Relaxed surfaces of BaSrTi2O6 (P4/mmm)

Miller indices refer to the conventional cell with roughly a = 4.0 Å, c = 8.0 Å. A slab's termination, or an adsorbate's site, needn't be the most stable one. Unless it was free, the lattice is the bulk crystal's, which may come from another functional.

A (001) slab (2 Ba, 12 O, 2 Sr and 4 Ti atoms), relaxed in r2SCAN with the first 10 atoms held:
20
Lattice="3.9513 0 0 0 3.9513 0 0 0 29.5847" pbc="T T F"
O 1.976 0 11.745
O 0 1.976 11.745
Ti 1.976 1.976 11.77
Ba 0 0 13.785
O 1.976 1.976 13.785
O 1.976 0 15.825
O 0 1.976 15.825
Ti 1.976 1.976 15.8
Sr 0 0 17.735
O 1.976 1.976 17.735
O 1.976 0 7.913
O 0 1.976 7.913
Ti 1.976 1.976 7.99
Sr 0 0 9.688
O 1.976 1.976 9.815
O 1.976 0 19.68
O 0 1.976 19.68
Ti 1.976 1.976 19.716
Ba 0 0 21.607
O 1.976 1.976 21.642

A (100) slab (3 Ba, 18 O, 3 Sr and 6 Ti atoms), relaxed in r2SCAN with the first 10 atoms held:
30
Lattice="3.9513 0 0 0 7.8997 0 0 0 25.6784" pbc="T T F"
Ba 0 0 11.851
O 1.976 2.04 11.851
Sr 0 3.95 11.851
O 1.976 5.859 11.851
O 1.976 0 13.827
O 0 2.04 13.827
Ti 1.976 2.015 13.827
O 1.976 3.95 13.827
O 0 5.859 13.827
Ti 1.976 5.885 13.827
Ba 0 0 7.924
O 1.976 2.069 7.907
O 1.976 5.831 7.907
Sr 0 3.95 8.135
O 1.976 0 9.792
O 0 2.016 9.837
Ti 1.976 2.004 9.811
O 0 5.884 9.837
Ti 1.976 5.896 9.811
O 1.976 3.95 9.876
O 1.976 2.034 15.828
O 1.976 5.865 15.828
Ba 0 0 15.897
Sr 0 3.95 15.971
Ti 1.976 1.995 17.678
Ti 1.976 5.905 17.678
O 1.976 0 17.784
O 0 2.013 17.77
O 1.976 3.95 17.774
O 0 5.887 17.77

A (201) slab (12 Ba, 72 O, 12 Sr and 24 Ti atoms), relaxed in r2SCAN with the first 44 atoms held:
120
Lattice="7.9027 0 0 0 16.286 0 0 0 27.2998" pbc="T T F"
O 1.976 7.184 11.733
O 5.927 7.184 11.733
Ba 0 15.327 11.733
Ba 3.951 15.327 11.733
O 1.976 1.021 12.228
O 5.927 1.021 12.228
Ti 1.976 9.139 12.222
Ti 5.927 9.139 12.222
O 0 9.164 12.228
O 3.951 9.164 12.228
Sr 0 2.873 12.692
Sr 3.951 2.873 12.692
O 1.976 11.016 12.692
O 5.927 11.016 12.692
O 1.976 4.726 13.155
O 5.927 4.726 13.155
O 0 12.869 13.155
Ti 1.976 12.893 13.161
O 3.951 12.869 13.155
Ti 5.927 12.893 13.161
Ba 0 6.705 13.65
Ba 3.951 6.705 13.65
O 1.976 14.848 13.65
O 5.927 14.848 13.65
O 0 0.541 14.145
Ti 1.976 0.517 14.139
O 3.951 0.541 14.145
Ti 5.927 0.517 14.139
O 1.976 8.684 14.145
O 5.927 8.684 14.145
O 1.976 2.394 14.608
O 5.927 2.394 14.608
Sr 0 10.537 14.608
Sr 3.951 10.537 14.608
O 0 4.246 15.072
O 3.951 4.246 15.072
Ti 1.976 4.271 15.078
Ti 5.927 4.271 15.078
O 1.976 12.389 15.072
O 5.927 12.389 15.072
O 1.976 6.226 15.567
O 5.927 6.226 15.567
Ba 0 14.369 15.567
Ba 3.951 14.369 15.567
O 6.364 8.913 7.697
O 1.385 9.034 7.679
Ba 7.893 0.186 7.946
O 1.822 2.085 8.451
O 6.061 2.091 8.456
O 3.925 10.154 8.519
Ti 2.102 10.313 8.532
Ti 5.744 10.269 8.518
O 6.168 12.102 8.64
O 1.612 12.12 8.677
Sr 3.949 3.723 9.033
Sr 7.887 3.778 9.107
O 7.814 14.118 9.184
O 2.014 5.62 9.333
O 5.885 5.61 9.333
O 3.898 13.683 9.333
Ti 2.074 13.823 9.427
Ti 6.002 13.829 9.414
Ba 7.891 7.616 9.465
Ba 3.961 7.504 9.636
O 1.977 15.726 9.656
O 5.84 15.77 9.668
Ti 5.866 1.447 10.145
Ti 1.998 1.483 10.155
O 7.897 1.366 10.302
O 3.937 1.544 10.315
O 1.866 9.76 10.291
O 6.023 9.767 10.287
O 1.936 3.324 10.805
O 5.947 3.328 10.814
Sr 0.007 11.504 10.879
Sr 3.966 11.49 10.93
O 3.945 5.193 11.224
Ti 5.929 5.235 11.169
O 7.902 5.22 11.211
Ti 1.966 5.258 11.167
O 1.932 13.319 11.192
O 5.97 13.319 11.181
O 2.018 0.091 16.119
O 5.883 0.091 16.108
Ti 1.978 8.175 16.131
O 3.951 8.19 16.089
Ti 5.917 8.152 16.132
O 7.897 8.217 16.076
Sr 0.015 1.92 16.37
Sr 3.959 1.906 16.421
O 1.996 10.082 16.486
O 5.888 10.086 16.495
O 2.071 3.643 17.013
O 5.817 3.65 17.008
O 7.888 11.866 16.985
O 3.946 12.044 16.998
Ti 5.95 11.927 17.145
Ti 1.915 11.963 17.155
O 1.889 13.926 17.632
O 5.929 13.97 17.644
Ba 0.009 5.906 17.664
Ba 3.94 5.794 17.834
Ti 2.05 15.867 17.886
Ti 6.025 15.873 17.873
O 1.934 7.8 17.966
O 5.966 7.79 17.967
O 7.85 16.013 17.967
O 3.863 15.578 18.116
Sr 3.935 9.632 18.193
Sr 7.9 9.686 18.266
O 5.563 1.29 18.623
O 2.216 1.308 18.66
Ti 1.793 3.141 18.782
Ti 6.054 3.097 18.768
O 7.877 3.256 18.781
O 2.11 11.319 18.844
O 5.774 11.325 18.849
Ba 3.941 13.224 19.354
O 5.336 4.376 19.621
O 2.413 4.497 19.603

A (110) slab (4 Ba, 24 O, 4 Sr and 8 Ti atoms), relaxed in r2SCAN with the first 16 atoms held:
40
Lattice="5.588 0 0 0 7.8997 0 0 0 26.9761" pbc="T T F"
Ba 0 0 12.091
O 2.794 0 12.091
Ti 2.794 2.015 12.091
Sr 0 3.95 12.091
O 2.794 3.95 12.091
Ti 2.794 5.885 12.091
O 1.397 2.04 13.488
O 4.191 2.04 13.488
O 1.397 5.859 13.488
O 4.191 5.859 13.488
O 0 0 14.885
Ba 2.794 0 14.885
Ti 0 2.015 14.885
O 0 3.95 14.885
Sr 2.794 3.95 14.885
Ti 0 5.885 14.885
O 1.56 2.078 8.182
O 4.028 5.821 8.182
Ba 2.794 0 9.147
O 0 0 9.247
Ti 0.254 2.013 9.335
O 0 3.95 9.311
Sr 2.794 3.95 9.344
Ti 5.334 5.886 9.335
O 4.005 2.027 10.557
O 1.583 5.873 10.557
O 1.272 2.036 10.839
O 4.316 5.863 10.839
O 4.066 2.036 16.137
O 1.522 5.863 16.137
O 1.211 2.027 16.419
O 4.377 5.873 16.419
Ti 3.048 2.013 17.641
Sr 0 3.95 17.632
Ti 2.54 5.886 17.641
O 2.794 0 17.729
O 2.794 3.95 17.665
Ba 0 0 17.829
O 4.354 2.078 18.794
O 1.234 5.821 18.794
